Relaxed surfaces of SbAu7 (Fm-3m)

Miller indices refer to the conventional cell with roughly a = 8.4 Å. A slab's termination, or an adsorbate's site, needn't be the most stable one. Unless it was free, the lattice is the bulk crystal's, which may come from another functional.

A (111) slab (21 Au and 3 Sb atoms), relaxed in r2SCAN with the first 8 atoms held:
24
Lattice="5.9337 0 0 -2.9669 5.1387 0 0 0 26.3921" pbc="T T F"
Au 1.483 0.856 11.985
Au 4.45 0.856 11.985
Sb 0 3.426 11.985
Au 2.967 3.426 11.985
Au 0 0 14.407
Au 2.967 0 14.407
Au -1.483 2.569 14.407
Au 1.483 2.569 14.407
Sb 0 0 6.969
Au 2.967 0.01 7.247
Au 1.492 2.564 7.247
Au 4.442 2.564 7.247
Au 0 1.674 9.576
Au 2.967 1.713 9.634
Au -1.517 4.302 9.576
Au 1.517 4.302 9.576
Au 0 1.712 16.759
Au -1.484 4.283 16.759
Au 1.484 4.283 16.759
Sb 2.967 1.713 17.112
Au 0 3.426 19.218
Au 1.433 0.827 19.33
Au 4.501 0.827 19.33
Au 2.967 3.484 19.33

A (331) slab (42 Au and 6 Sb atoms), relaxed in r2SCAN with the first 20 atoms held:
48
Lattice="5.9337 0 0 2.9669 12.9322 0 0 0 25.8309" pbc="T T F"
Au 1.483 3.063 10.99
Au 4.45 3.063 10.99
Au 2.967 9.529 10.99
Sb 5.934 9.529 10.99
Au 2.967 5.445 11.953
Au 5.934 5.445 11.953
Au 4.45 11.911 11.953
Au 7.417 11.911 11.953
Au 2.967 1.361 12.915
Sb 5.934 1.361 12.915
Au 4.45 7.827 12.915
Au 7.417 7.827 12.915
Au 1.483 3.744 13.878
Au 4.45 3.744 13.878
Au 2.967 10.21 13.878
Au 5.934 10.21 13.878
Sb 2.967 6.126 14.841
Au 5.934 6.126 14.841
Au 4.45 12.592 14.841
Au 7.417 12.592 14.841
Sb 2.969 12.835 6.902
Au 5.937 12.879 7.427
Au 4.488 10.582 7.589
Au 7.384 10.579 7.582
Au 1.375 1.966 8.342
Au 4.569 1.963 8.345
Au 5.937 8.421 8.359
Au 2.969 8.457 8.41
Sb 2.971 4.271 8.694
Au 5.935 4.383 8.953
Au 2.964 12.096 9.578
Au 4.45 6.611 9.819
Au 7.423 6.608 9.816
Au 2.968 0.556 10.206
Au 4.498 8.567 15.676
Au 7.365 8.569 15.678
Au 2.963 2.06 15.931
Au 5.926 1.993 16.28
Au 2.964 10.796 16.661
Au 1.476 4.361 16.817
Au 4.446 4.363 16.817
Au 1.527 0 17.59
Au 5.927 6.683 17.627
Au 7.361 12.924 17.591
Au 2.956 6.734 17.683
Au 4.433 9.069 18.376
Au 7.414 9.076 18.375
Sb 5.92 11.21 19.136

A (210) slab (84 Au and 12 Sb atoms), relaxed in r2SCAN with the first 40 atoms held:
96
Lattice="10.2775 0 0 -3.4258 15.3208 0 0 0 25.5384" pbc="T T F"
Au 4.282 0.383 10.893
Au 9.421 0.383 10.893
Au 0.856 4.213 10.893
Au 5.995 4.213 10.893
Au 2.569 8.043 10.893
Au 7.708 8.043 10.893
Au -0.856 11.874 10.893
Au 4.282 11.874 10.893
Au 1.713 1.532 11.831
Sb 6.852 1.532 11.831
Au 3.426 5.362 11.831
Au 8.565 5.362 11.831
Sb 0 9.192 11.831
Au 5.139 9.192 11.831
Au 1.713 13.023 11.831
Au 6.852 13.023 11.831
Au 4.282 2.681 12.769
Au 9.421 2.681 12.769
Au 0.856 6.511 12.769
Au 5.995 6.511 12.769
Au 2.569 10.342 12.769
Au 7.708 10.342 12.769
Au -0.856 14.172 12.769
Au 4.282 14.172 12.769
Au 0 0 13.707
Au 5.139 0 13.707
Sb 1.713 3.83 13.707
Au 6.852 3.83 13.707
Au -1.713 7.66 13.707
Au 3.426 7.66 13.707
Au 0 11.491 13.707
Sb 5.139 11.491 13.707
Au 2.569 1.149 14.646
Au 7.708 1.149 14.646
Au -0.856 4.979 14.646
Au 4.282 4.979 14.646
Au 0.856 8.809 14.646
Au 5.995 8.809 14.646
Au -2.569 12.64 14.646
Au 2.569 12.64 14.646
Sb -0.235 5.907 7.224
Sb 3.076 13.397 7.276
Au 3.59 2.246 7.636
Au 5.924 0.74 7.794
Au 2.04 7.109 7.887
Au 6.248 9.366 7.898
Au 0.697 9.51 7.912
Au 3.431 9.771 7.899
Au 3.823 5.01 8.147
Au -1.666 8.062 8.084
Au 5.144 11.88 8.135
Au 1.276 3.728 8.17
Au -1.645 10.888 8.222
Au 0.712 12.363 8.198
Au 6.149 3.44 8.266
Au 5.528 14.541 8.361
Sb -0.125 14.971 8.496
Au 8.34 1.821 8.721
Au 0.875 1.031 8.788
Au 6.786 6.112 9.024
Sb 4.515 7.533 9.016
Au 8.894 4.391 9.137
Au -2.382 13.457 9.18
Au 3.22 14.306 9.936
Au 0.059 6.834 10.037
Au 1.87 10.734 10.088
Au 3.405 3.127 10.2
Au 6.771 10.777 10.199
Au 5.202 2.27 15.341
Au -1.67 10.046 15.345
Au -0.135 2.145 15.506
Au 3.331 9.784 15.503
Au 6.223 14.56 16.342
Au 0.55 6.703 16.434
Au -1.284 14.337 16.438
Sb 8.09 6.794 16.475
Au 6.043 4.962 16.768
Sb 1.37 13.571 16.844
Au 3.206 6.133 16.893
Au 4.339 12.615 16.895
Au 1.175 4.171 16.975
Au 8.651 3.983 17.167
Au 5.483 7.602 17.158
Au 3.582 15.226 17.173
Au 6.953 11.978 17.251
Au 3.772 3.464 17.43
Au -0.638 11.764 17.355
Au 0.156 9.174 17.475
Au 4.273 0.77 17.556
Au 1.668 1.534 17.556
Au 2.133 11.147 17.733
Au 7.64 9.326 17.769
Au 4.966 10.16 17.846
Au 6.449 2.491 17.876
Sb 9.159 1.417 18.088
Sb 2.759 8.477 18.135

A (311) slab (35 Au and 5 Sb atoms), relaxed in r2SCAN with the first 16 atoms held:
40
Lattice="5.9337 0 0 -2.9669 9.8399 0 0 0 25.6656" pbc="T T F"
Au 0 2.684 10.935
Au 2.967 2.684 10.935
Au -1.483 7.604 10.935
Au 1.483 7.604 10.935
Au 1.483 0.447 12.2
Au 4.45 0.447 12.2
Sb 0 5.367 12.2
Au 2.967 5.367 12.2
Au 1.483 3.131 13.465
Au 4.45 3.131 13.465
Au 0 8.051 13.465
Au 2.967 8.051 13.465
Au 0 0.895 14.73
Sb 2.967 0.895 14.73
Au -1.483 5.815 14.73
Au 1.483 5.815 14.73
Sb 2.612 3.501 6.308
Au -0.894 3.445 7.381
Au 3.001 5.917 7.447
Au 3.679 1.093 7.459
Au 0.036 5.971 7.523
Au 1.433 8.225 7.876
Au -1.486 8.191 8.098
Au 1.419 2.525 8.487
Sb 5.836 0.306 9.219
Au 1.531 5.048 9.738
Au -1.481 4.92 9.758
Au -0.027 9.823 9.875
Au -0.002 3.617 15.885
Au 2.971 3.637 15.865
Au -1.526 8.333 15.948
Au 1.525 8.324 15.957
Au 0.002 0.26 17.658
Au 2.967 0.296 17.696
Au -1.523 5.298 17.667
Au 1.508 5.304 17.655
Au 4.47 2.548 18.016
Au 1.47 2.553 18.011
Au -0.013 7.481 18.223
Sb 2.959 7.493 18.531

A (211) slab (42 Au and 6 Sb atoms), relaxed in r2SCAN with the first 20 atoms held:
48
Lattice="5.9337 0 0 0 14.5346 0 0 0 24.5575" pbc="T T F"
Au 1.483 0 10.566
Au 4.45 0 10.566
Au 1.483 7.267 10.566
Au 4.45 7.267 10.566
Au 0 4.845 11.422
Sb 2.967 4.845 11.422
Au 0 12.112 11.422
Au 2.967 12.112 11.422
Au 1.483 2.422 12.279
Au 4.45 2.422 12.279
Au 1.483 9.69 12.279
Au 4.45 9.69 12.279
Sb 0 0 13.135
Au 2.967 0 13.135
Au 0 7.267 13.135
Au 2.967 7.267 13.135
Au 1.483 4.845 13.992
Au 4.45 4.845 13.992
Au 1.483 12.112 13.992
Au 4.45 12.112 13.992
Sb 2.967 13.441 7.351
Au 1.541 1.267 7.752
Au 4.393 1.267 7.752
Au 1.508 4.046 7.976
Au 4.426 4.046 7.976
Au 0 13.618 8.155
Au 0 6.328 8.282
Au 2.967 6.353 8.339
Sb 0 9.09 8.786
Au 1.507 11.552 8.972
Au 4.427 11.552 8.972
Au 0 2.523 9.809
Au 2.967 9.423 9.803
Au 2.967 2.432 9.857
Au 0 9.669 14.697
Au 2.967 2.557 14.834
Au 0 2.639 15.069
Sb 2.967 9.369 15.184
Au 1.486 0.392 15.716
Au 4.448 0.392 15.716
Au 1.377 7.273 15.875
Au 4.556 7.273 15.875
Au 2.967 5.025 16.405
Au 2.967 12.712 16.441
Au 0 12.805 16.572
Sb 0 4.904 16.66
Au 1.404 10.504 17.087
Au 4.53 10.504 17.087

A (110) slab (84 Au and 12 Sb atoms), relaxed in r2SCAN with the first 36 atoms held:
96
Lattice="5.9337 0 0 0 25.1746 0 0 0 26.1474" pbc="T T F"
Au 1.483 2.098 11.59
Au 4.45 2.098 11.59
Au 1.483 6.294 11.59
Au 4.45 6.294 11.59
Au 1.483 10.489 11.59
Au 4.45 10.489 11.59
Au 1.483 14.685 11.59
Au 4.45 14.685 11.59
Au 1.483 18.881 11.59
Au 4.45 18.881 11.59
Au 1.483 23.077 11.59
Au 4.45 23.077 11.59
Sb 0 0 13.074
Au 2.967 0 13.074
Au 0 4.196 13.074
Au 2.967 4.196 13.074
Sb 0 8.392 13.074
Au 2.967 8.392 13.074
Au 0 12.587 13.074
Au 2.967 12.587 13.074
Sb 0 16.783 13.074
Au 2.967 16.783 13.074
Au 0 20.979 13.074
Au 2.967 20.979 13.074
Au 1.483 2.098 14.557
Au 4.45 2.098 14.557
Au 1.483 6.294 14.557
Au 4.45 6.294 14.557
Au 1.483 10.489 14.557
Au 4.45 10.489 14.557
Au 1.483 14.685 14.557
Au 4.45 14.685 14.557
Au 1.483 18.881 14.557
Au 4.45 18.881 14.557
Au 1.483 23.077 14.557
Au 4.45 23.077 14.557
Sb 0 0.124 6.99
Au 1.482 2.438 7.413
Au 4.452 2.438 7.413
Sb 0 9.291 7.436
Au 2.967 0.139 7.507
Au 2.967 4.73 7.501
Au 0 4.753 7.557
Au 2.967 13.948 7.576
Au 2.967 9.336 7.687
Au 0 13.967 7.703
Au 1.464 11.619 7.753
Au 4.469 11.619 7.753
Au 1.513 16.248 7.882
Au 4.421 16.248 7.882
Au 1.517 6.956 8.191
Au 4.417 6.956 8.191
Au 1.38 23.39 8.745
Au 4.554 23.39 8.745
Au 1.432 18.902 8.772
Au 4.501 18.902 8.772
Sb 2.967 21.21 9.365
Au 0 0.708 9.674
Au 0 8.52 10.111
Au 0 21.083 10.081
Au 0 12.558 10.206
Sb 2.967 12.643 10.187
Au 0 16.737 10.2
Au 2.967 16.817 10.235
Au 2.967 0.064 10.3
Au 0 4.193 10.266
Sb 2.967 4.182 10.252
Au 2.967 8.368 10.286
Au 2.967 8.403 15.827
Au 0 12.596 15.884
Au 0 20.976 15.862
Au 0 4.265 16.023
Sb 2.967 12.535 15.957
Au 2.967 16.919 16.079
Au 2.967 25.022 16.073
Au 0 17.104 16.369
Au 0 24.813 16.502
Sb 2.967 4.11 16.685
Au 0 9.873 16.82
Au 1.412 1.886 17.31
Au 4.522 1.886 17.31
Au 1.409 6.442 17.388
Au 4.524 6.442 17.388
Au 1.543 19.222 17.36
Au 4.39 19.222 17.36
Au 1.561 22.694 17.366
Au 4.373 22.694 17.366
Au 1.463 15.04 17.492
Au 4.471 15.04 17.492
Au 2.967 8.43 18.586
Au 0 13.012 18.688
Au 2.967 13.062 18.744
Sb 2.967 20.941 18.846
Sb 0 8.286 19.017
Au 1.543 10.743 19.041
Au 4.391 10.743 19.041

A (100) slab (84 Au and 12 Sb atoms), relaxed in r2SCAN with the first 32 atoms held:
96
Lattice="11.8674 0 0 5.9337 11.8674 0 0 0 24.7694" pbc="T T F"
Au 1.483 1.483 11.336
Au 4.45 1.483 11.336
Au 7.417 1.483 11.336
Au 10.384 1.483 11.336
Au 4.45 4.45 11.336
Au 7.417 4.45 11.336
Au 10.384 4.45 11.336
Au 13.351 4.45 11.336
Au 4.45 7.417 11.336
Au 7.417 7.417 11.336
Au 10.384 7.417 11.336
Au 13.351 7.417 11.336
Au 7.417 10.384 11.336
Au 10.384 10.384 11.336
Au 13.351 10.384 11.336
Au 16.318 10.384 11.336
Au 0 0 13.434
Au 2.967 0 13.434
Au 5.934 0 13.434
Au 8.901 0 13.434
Sb 2.967 2.967 13.434
Au 5.934 2.967 13.434
Sb 8.901 2.967 13.434
Au 11.867 2.967 13.434
Au 2.967 5.934 13.434
Au 5.934 5.934 13.434
Au 8.901 5.934 13.434
Au 11.867 5.934 13.434
Au 5.934 8.901 13.434
Sb 8.901 8.901 13.434
Au 11.867 8.901 13.434
Sb 14.834 8.901 13.434
Au 8.72 10.394 5.965
Au 9.025 7.619 6.286
Au 3.059 2.379 6.61
Au 6.563 8.857 6.591
Au 12.161 2.322 6.663
Au 9.868 3.823 6.729
Au 11.129 9.327 6.758
Au 7.138 3.633 6.981
Au 9.709 1.144 7.111
Sb 4.548 0.213 7.155
Au 13.426 4.66 7.398
Sb 10.947 6.143 7.431
Sb 6.947 6.228 7.432
Au 13.562 10.252 7.433
Sb 6.822 11.686 7.364
Au 4.523 4.55 7.51
Au 13.346 7.447 7.506
Au 16.327 10.38 7.548
Au 4.394 7.38 7.551
Au 7.014 1.007 7.65
Au 8.891 2.99 9.294
Au 8.944 8.942 9.263
Au 8.866 11.812 9.347
Au 2.915 2.918 9.358
Au 5.882 2.924 9.419
Au 11.832 3.031 9.4
Au 2.966 5.914 9.439
Au 8.925 6.02 9.397
Au 6.056 8.907 9.433
Au 11.805 8.918 9.428
Au 14.848 8.871 9.446
Au 14.839 11.859 9.473
Au 4.455 1.421 15.349
Au 13.445 4.372 15.318
Au 10.428 4.486 15.341
Au 13.325 10.424 15.347
Au 10.512 7.488 15.412
Au 16.32 10.425 15.355
Au 7.366 10.573 15.446
Au 4.296 7.235 15.545
Au 10.483 10.442 15.499
Au 4.563 4.321 15.597
Au 7.677 1.871 15.652
Au 7.311 6.85 15.652
Au 12.57 1.588 15.886
Au 13.278 7.165 15.932
Au 10.031 0.847 16.837
Au 6.936 4.298 16.999
Au 8.761 8.804 17.194
Au 5.886 8.852 17.299
Au 14.854 9.178 17.344
Au 2.935 2.593 17.41
Au 9.319 6.069 17.481
Au 8.977 11.681 17.525
Au 9.408 3.331 17.598
Au 12.133 3.769 17.636
Au 11.956 9.131 17.587
Au 5.693 1.923 17.741
Au 2.744 5.356 17.725
Au 13.607 11.762 17.751
Sb 5.319 6.21 18.001
Sb 6.242 11.504 17.959
Sb 11.934 6.425 18.313
Sb 11.225 11.371 18.944

A (111) slab (14 Au and 2 Sb atoms), relaxed in RPBE with the first 8 atoms held:
16
Lattice="6.0413 0 0 -3.0206 5.2319 0 0 0 21.679" pbc="T T F"
Sb 0 0 5.707
Au 3.021 0.008 5.946
Au 1.517 2.612 5.946
Au 4.524 2.612 5.946
Au 0 1.744 8.356
Au 3.021 1.744 8.356
Au -1.51 4.36 8.356
Au 1.51 4.36 8.356
Au 1.519 0.877 10.791
Au 4.523 0.877 10.791
Sb 0 3.488 10.75
Au 3.021 3.478 10.791
Au 0 0 13.223
Au 3.021 0.01 13.299
Au 1.519 2.611 13.299
Au 4.523 2.611 13.299

A (111) slab (14 Au and 2 Sb atoms), relaxed in RPBE with the first 8 atoms held:
16
Lattice="6.0413 0 0 -3.0206 5.2319 0 0 0 21.679" pbc="T T F"
Au 3.021 0.016 5.837
Au 1.524 2.608 5.837
Au 4.517 2.608 5.837
Au 0 0 5.905
Au 1.51 0.872 8.356
Au 4.531 0.872 8.356
Sb 0 3.488 8.356
Au 3.021 3.488 8.356
Au 3.021 1.744 10.727
Au 0 1.701 10.798
Au -1.547 4.381 10.798
Au 1.547 4.381 10.798
Au 3.021 0.011 13.171
Au 1.52 2.61 13.171
Au 4.521 2.61 13.171
Sb 0 0 13.497

A (111) slab with H added as an adsorbate (14 Au, 1 H and 2 Sb atoms), relaxed in RPBE with the first 8 atoms held:
17
Lattice="6.0413 0 0 -3.0206 5.2319 0 0 0 21.679" pbc="T T F"
Sb 0 0 5.707
Au 3.021 0.008 5.946
Au 1.517 2.612 5.946
Au 4.524 2.612 5.946
Au 0 1.744 8.356
Au 3.021 1.744 8.356
Au -1.51 4.36 8.356
Au 1.51 4.36 8.356
Sb -0.039 3.465 10.663
Au 4.45 0.827 10.768
Au 2.941 3.44 10.768
Au 1.44 0.831 10.888
Au 4.329 2.5 13.177
Au 2.862 5.14 13.284
Au 1.309 2.418 13.429
Au -0.272 5.157 13.429
H 1.187 4.173 13.987

A (111) slab with H added as an adsorbate (14 Au, 1 H and 2 Sb atoms), relaxed in RPBE with the first 8 atoms held:
17
Lattice="6.0413 0 0 -3.0206 5.2319 0 0 0 21.679" pbc="T T F"
Sb 0 0 5.707
Au 3.021 0.008 5.946
Au 1.517 2.612 5.946
Au 4.524 2.612 5.946
Au 0 1.744 8.356
Au 3.021 1.744 8.356
Au -1.51 4.36 8.356
Au 1.51 4.36 8.356
Sb 0 3.488 10.644
Au 1.519 0.877 10.803
Au 4.522 0.877 10.803
Au 3.021 3.478 10.803
Au 0 0 13.178
Au 3.021 0.065 13.356
Au 1.566 2.584 13.356
Au 4.475 2.584 13.356
H 0 3.488 13.976

A (111) slab with H added as an adsorbate (14 Au, 1 H and 2 Sb atoms), relaxed in RPBE with the first 8 atoms held:
17
Lattice="6.0413 0 0 -3.0206 5.2319 0 0 0 21.679" pbc="T T F"
Sb 0 0 5.707
Au 3.021 0.008 5.946
Au 1.517 2.612 5.946
Au 4.524 2.612 5.946
Au 0 1.744 8.356
Au 3.021 1.744 8.356
Au -1.51 4.36 8.356
Au 1.51 4.36 8.356
Sb -0.006 3.484 10.721
Au 1.516 0.875 10.762
Au 4.514 0.86 10.82
Au 3.002 3.48 10.82
Au -1.492 2.627 13.243
Au 2.984 5.21 13.339
Au 1.535 2.702 13.467
Au 0.086 5.21 13.467
H 1.508 0.871 13.969

A (111) slab with H added as an adsorbate (14 Au, 1 H and 2 Sb atoms), relaxed in RPBE with the first 8 atoms held:
17
Lattice="6.0413 0 0 -3.0206 5.2319 0 0 0 21.679" pbc="T T F"
Sb 0 0 5.707
Au 3.021 0.008 5.946
Au 1.517 2.612 5.946
Au 4.524 2.612 5.946
Au 0 1.744 8.356
Au 3.021 1.744 8.356
Au -1.51 4.36 8.356
Au 1.51 4.36 8.356
Sb 0.117 3.418 10.724
Au 4.597 0.82 10.796
Au 1.582 0.886 10.839
Au 3.073 3.434 10.814
Au -1.426 2.527 13.24
Au -2.914 5.153 13.214
Au 0.101 5.168 13.25
Au 1.623 2.532 13.392
H 1.368 2.731 14.959

A (111) slab with O2H added as an adsorbate (14 Au, 1 H, 2 O and 2 Sb atoms), relaxed in RPBE with the first 8 atoms held:
19
Lattice="6.0413 0 0 -3.0206 5.2319 0 0 0 21.679" pbc="T T F"
Au 3.021 0.016 5.837
Au 1.524 2.608 5.837
Au 4.517 2.608 5.837
Au 0 0 5.905
Au 1.51 0.872 8.356
Au 4.531 0.872 8.356
Sb 0 3.488 8.356
Au 3.021 3.488 8.356
Au 0.084 1.7 10.796
Au 3.015 1.74 10.828
Au -1.589 4.296 10.787
Au 1.496 4.449 10.798
Au -1.334 2.321 13.209
Au 1.643 2.911 13.22
Au -0.359 5.212 13.205
Sb 2.997 5.197 14.094
O 2.93 5.069 16.165
O 0.66 0.984 16.711
H -0.073 1.494 17.112
